Relaxed structures: P21/m In6S7(001) on R-3m TlSbTe2(0001)

2 cells of In6S7(001) on 4 of TlSbTe2(0001), with [010] along [1-100]; the film is strained by −0.9% and −2.5% in the plane and +2.0% along its normal. The learned potential PET-MAD placed the film on the substrate, for up to three pairs of terminations. DFT then relaxed up to 6 Å on each side of the interface, with the rest of the substrate held and the rest of the film rigid, and the same atoms of each slab alone.

The interface (48 In, 56 S, 12 Sb, 24 Te and 12 Tl atoms), relaxed in r2SCAN+rVV10:
152
Lattice="-6.6729 -3.8526 0 4.4486 -7.7051 0 0 0 72" pbc="T T F"
Tl 0.025 -7.701 6.625
Tl -2.199 -3.849 6.625
Te -2.237 -8.994 8.527
Te -4.461 -5.141 8.527
Te 0.017 -5.132 8.577
Te -2.207 -1.28 8.577
Sb -0.026 -10.287 10.136
Sb -2.25 -6.435 10.136
Sb 2.171 -6.457 10.465
Sb -0.054 -2.605 10.465
Te 0 -7.705 12.05
Te -2.224 -3.853 12.05
Te 2.224 -3.853 12.05
Te 0 0 12.05
Tl -2.224 -8.989 14.212
Tl -4.449 -5.137 14.212
Tl 0 -5.137 14.212
Tl -2.224 -1.284 14.212
Te -2.224 -6.421 16.373
Te 2.224 -6.421 16.373
Te -4.449 -2.568 16.373
Te 0 -2.568 16.373
Sb 0 -7.705 18.089
Sb -2.224 -3.853 18.089
Sb 2.224 -3.853 18.089
Sb 0 0 18.089
Te -2.224 -8.989 19.805
Te -4.449 -5.137 19.805
Te 0 -5.137 19.805
Te -2.224 -1.284 19.805
Tl -2.224 -6.421 21.967
Tl 2.224 -6.421 21.967
Tl -4.449 -2.568 21.967
Tl 0 -2.568 21.967
Te 2.219 -3.85 24.129
Te 0.011 -7.696 24.187
Te -2.207 -3.844 24.17
Te -0.011 -0.01 24.162
Sb -2.253 -8.931 25.718
Sb -4.399 -5.056 25.736
Sb 2.221 -8.948 26.049
Sb 0.003 -5.155 26.044
Te -0.078 -10.288 27.561
Te -2.211 -6.444 27.593
Te 2.213 -6.424 27.67
Te 0.013 -2.552 27.688
Tl -2.304 -3.767 29.288
Tl -0.046 -7.706 29.678
S -3.016 -6.942 31.269
S 0.418 -4.957 31.263
In -2.075 -4.633 32.166
In 1.271 -2.689 32.283
S -4.604 -4.109 32.516
S -1.241 -2.179 32.534
In -2.368 -7.976 33.458
In 0.982 -6.043 33.456
In -1.05 -10.255 34.27
In 2.298 -8.322 34.274
S -1.378 -5.82 34.383
S 1.964 -3.912 34.455
S -3.479 -2.185 35.78
S -0.138 -0.262 35.793
In -3.881 -5.3 36.015
In -0.563 -3.382 36.013
S -2.161 -8.33 37.107
S 1.176 -6.404 37.107
In 0.23 -8.62 37.965
In 3.567 -6.693 37.965
S -1.929 -4.857 38.207
S 1.408 -2.931 38.207
In -2.874 -7.062 39.197
In 0.463 -5.136 39.197
S -5.117 -3.191 39.214
S -1.78 -1.264 39.214
S -0.415 -7.52 40.296
S 2.921 -5.593 40.296
In -2.659 -3.65 40.314
In 0.678 -1.723 40.314
S -3.603 -5.854 41.305
S -0.266 -3.927 41.305
In -1.317 -9.799 41.544
In 2.02 -7.873 41.544
S -3.373 -2.383 42.403
S -0.036 -0.457 42.403
S -2.087 -8.462 43.647
S 1.25 -6.535 43.647
In -1.707 -5.259 43.611
In 1.629 -3.333 43.611
In 0.007 -8.232 45.065
In 3.343 -6.305 45.065
S -4.171 -4.844 45.352
S -0.834 -2.917 45.352
In -3.209 -2.643 46.286
In 0.127 -0.717 46.286
S -0.969 -6.543 46.795
S 2.367 -4.617 46.795
In -3.462 -6.084 47.542
In -0.125 -4.158 47.542
S -1.246 -9.924 48.248
S 2.091 -7.998 48.248
S -2.556 -3.79 48.439
S 0.78 -1.864 48.439
In -0.341 -7.631 49.144
In 2.996 -5.705 49.144
S -2.833 -7.17 49.892
S 0.503 -5.244 49.892
In -5.04 -3.366 50.402
In -1.704 -1.44 50.402
S 0.368 -8.868 51.334
S 3.705 -6.942 51.334
In -3.804 -5.481 51.625
In -0.468 -3.554 51.625
S -1.712 -5.251 53.042
S 1.625 -3.324 53.042
In -2.096 -8.455 53.075
In 1.241 -6.529 53.075
S -4.879 -3.622 54.283
S -1.542 -1.696 54.283
In -2.488 -3.912 55.14
In 0.849 -1.986 55.14
S -0.198 -7.855 55.382
S 3.138 -5.929 55.382
In -1.143 -10.06 56.372
In 2.193 -8.133 56.372
S -3.386 -6.188 56.39
S -0.05 -4.262 56.39
In -0.928 -6.647 57.489
In 2.408 -4.721 57.489
S -3.133 -2.812 57.472
S 0.203 -0.886 57.472
S -1.872 -8.851 58.48
S 1.465 -6.925 58.48
In -4.035 -5.092 58.72
In -0.698 -3.166 58.72
S -1.642 -5.381 59.579
S 1.694 -3.455 59.579
In 0.16 -8.489 60.593
In 3.496 -6.562 60.593
S -4.747 -3.87 60.96
S -1.411 -1.944 60.96
S -2.385 -7.963 62.208
S 0.951 -6.036 62.208
In -2.698 -3.565 62.437
In 0.638 -1.639 62.437
In -1.384 -5.843 63.232
In 1.953 -3.917 63.232
S 0.85 -9.713 64.182
S 4.187 -7.787 64.182
In -1.679 -9.187 64.357
In 1.657 -7.261 64.357
S -0.745 -6.959 65.383
S 2.592 -5.032 65.383

The strained slab of P21/m In6S7(001) alone (48 In and 56 S atoms), relaxed in r2SCAN+rVV10:
104
Lattice="-6.6729 -3.8526 0 4.4486 -7.7051 0 0 0 48" pbc="T T F"
S -2.989 -6.887 6.935
S 0.347 -4.961 6.935
In -2.043 -4.671 7.968
In 1.293 -2.745 7.968
S -4.566 -4.154 8.195
S -1.23 -2.227 8.195
In -2.344 -8.003 9.088
In 0.993 -6.077 9.088
In -1.027 -10.281 9.918
In 2.309 -8.354 9.918
S -1.336 -5.895 10.125
S 2 -3.969 10.125
S -3.437 -2.256 11.409
S -0.1 -0.33 11.409
In -3.862 -5.35 11.703
In -0.526 -3.424 11.703
S -2.089 -8.454 12.765
S 1.248 -6.528 12.765
In 0.302 -8.744 13.622
In 3.638 -6.817 13.622
S -1.857 -4.981 13.864
S 1.479 -3.055 13.864
In -2.802 -7.186 14.854
In 0.534 -5.26 14.854
S -5.045 -3.315 14.871
S -1.709 -1.388 14.871
S -0.343 -7.644 15.953
S 2.993 -5.717 15.953
In -2.587 -3.774 15.971
In 0.75 -1.847 15.971
S -3.531 -5.978 16.962
S -0.194 -4.051 16.962
In -1.245 -9.923 17.201
In 2.091 -7.997 17.201
S -3.301 -2.507 18.06
S 0.035 -0.581 18.06
S -2.015 -8.586 19.304
S 1.321 -6.659 19.304
In -1.636 -5.383 19.268
In 1.701 -3.457 19.268
In 0.079 -8.356 20.722
In 3.415 -6.429 20.722
S -4.099 -4.968 21.009
S -0.763 -3.042 21.009
In -3.137 -2.767 21.943
In 0.199 -0.841 21.943
S -0.897 -6.667 22.453
S 2.439 -4.741 22.453
In -3.39 -6.208 23.199
In -0.053 -4.282 23.199
S -1.174 -10.048 23.905
S 2.163 -8.122 23.905
S -2.484 -3.914 24.096
S 0.852 -1.988 24.096
In -0.269 -7.755 24.802
In 3.068 -5.829 24.802
S -2.761 -7.294 25.549
S 0.575 -5.368 25.549
In -4.968 -3.49 26.059
In -1.632 -1.564 26.059
S 0.44 -8.992 26.991
S 3.777 -7.066 26.991
In -3.732 -5.605 27.282
In -0.396 -3.678 27.282
In -2.024 -8.579 28.732
In 1.312 -6.653 28.732
S -1.64 -5.375 28.699
S 1.697 -3.448 28.699
S -4.807 -3.746 29.94
S -1.47 -1.82 29.94
In -2.416 -4.036 30.798
In 0.92 -2.11 30.798
S -0.127 -7.979 31.039
S 3.21 -6.053 31.039
In -1.072 -10.184 32.03
In 2.265 -8.257 32.03
S -3.314 -6.312 32.047
S 0.022 -4.386 32.047
In -0.856 -6.771 33.147
In 2.48 -4.845 33.147
S -3.061 -2.936 33.129
S 0.275 -1.01 33.129
S -1.8 -8.975 34.138
S 1.536 -7.049 34.138
In -3.963 -5.216 34.377
In -0.627 -3.29 34.377
S -1.571 -5.505 35.236
S 1.766 -3.579 35.236
In 0.231 -8.612 36.25
In 3.568 -6.686 36.25
S -4.676 -3.994 36.617
S -1.339 -2.068 36.617
S -2.314 -8.086 37.865
S 1.023 -6.16 37.865
In -2.626 -3.689 38.094
In 0.71 -1.763 38.094
In -1.312 -5.968 38.889
In 2.025 -4.041 38.889
S -3.526 -2.132 39.839
S -0.19 -0.206 39.839
In -1.607 -9.311 40.014
In 1.729 -7.385 40.014
S -0.673 -7.083 41.041
S 2.664 -5.156 41.041
